Relaxed point defects in ReTi2ScMo2Cu12Se12S4Te8Cs6 (Pm)

Each is one defect in a periodic cell, named by the atoms that it adds and removes. Nearby atoms may have rearranged, and its site needn't be the most stable one. Unless it was free, the lattice is the bulk crystal's, which may come from another functional.

One Cu vacancy (Cs12Cu23Mo4Re2S8Sc2Se24Te16Ti4), relaxed in r2SCAN:
95
Lattice="2.8537 7.9297 -10.1451 2.8537 -7.9297 -10.1451 -22.9611 0 20.2626" pbc="T T T"
Cs 4.618 0.007 -16.553
Se 1.605 0 -13.91
Ti -2.874 -0.018 -12.337
Cu 0.06 -0.007 -12.071
Re 2.875 0.008 -11.984
Se -4.252 -0.019 -10.329
Cu -2.809 1.951 -10.258
Cu -2.796 -1.996 -10.228
Se 1.464 0 -10.085
S 1.552 -3.965 -9.917
S 1.545 3.965 -9.917
Mo -2.853 3.965 -8.161
Te -1.339 -6.079 -8.137
Mo -2.794 -3.965 -8.114
Te -1.339 -1.851 -8.137
Te -1.386 1.876 -8.148
Cu 0.051 3.965 -8.051
Te -1.386 6.054 -8.148
Cu 0.072 -3.965 -8.025
Cs 1.764 -0.007 -6.408
Cs -4.274 -0.034 -6.19
Te -4.221 -3.965 -6.056
S 1.228 -3.965 -6.019
Te -4.255 3.965 -6.022
S 1.192 3.965 -6.033
Se -7.191 0.029 -4.069
Cs -7.206 -3.965 -3.782
Se -1.249 0 -3.765
Cs -7.222 3.965 -3.63
Cs -1.378 -3.965 -3.439
Cs -1.378 3.965 -3.395
Ti -5.728 0.018 -2.192
Se -10.143 1.932 -2.163
Se -4.291 -6.005 -2.128
Se -10.113 -1.933 -2.146
Se -4.291 -1.925 -2.128
Ti -11.548 -0.008 -2.141
Cu -8.633 0.012 -2.133
Se -4.278 1.945 -2.114
Se -4.278 5.985 -2.114
Cu -14.444 -0.019 -1.917
Cu -2.794 0.007 -1.926
Re 0.022 -0.008 -1.839
Se -7.106 0.019 -0.183
Te -7.247 -3.965 -0.098
Cu -11.415 -1.986 -0.117
Cu -5.662 -1.951 -0.113
Se -12.859 -0.007 -0.08
Cu -11.427 1.993 -0.119
Cu -5.649 1.996 -0.083
Se -1.39 0 0.06
Te -7.287 3.965 0.077
Cu -14.48 3.965 1.95
Te -10.067 -6.076 2.042
Cu -14.474 -3.965 1.969
Mo -11.526 -3.965 1.997
S -15.825 -2.045 2.028
Te -10.067 -1.854 2.042
S -15.825 2.041 2.013
Te -10.018 1.977 1.999
Mo -11.568 3.965 1.97
Te -10.018 5.953 1.999
Cu -8.622 -3.965 2.053
Cs -13.324 0.029 3.622
Cs -7.127 0.034 3.955
Te -12.985 -3.965 4.06
Te -13.018 3.965 4.059
Se -10.045 -0.029 6.076
Cs -16.03 -3.965 6.203
Se -15.966 0.018 6.206
Cs -16.022 3.965 6.227
Se -12.997 -1.932 7.982
Ti -14.401 0.008 8.004
Cu -11.486 -0.012 8.012
Se -12.967 1.933 8
Cu -17.298 0.019 8.228
Se -18.74 -6.036 8.334
Se -18.74 -1.894 8.334
Se -18.75 1.918 8.333
Se -18.75 6.011 8.333
Te -15.91 -3.965 9.991
Cu -14.281 -1.993 10.026
Cu -14.269 1.986 10.028
Te -15.877 3.965 10.034
Se -15.713 0.007 10.065
Cu -20.068 -5.93 10.311
Cu -20.068 -2 10.311
Cu -20.067 2.001 10.319
Cu -20.067 5.929 10.319
S -18.679 -2.041 12.158
S -18.679 2.045 12.173
Sc -20.124 -3.965 12.443
Sc -20.136 3.965 12.447
Cs -16.177 -0.029 13.768
Se -18.82 -0.018 16.351
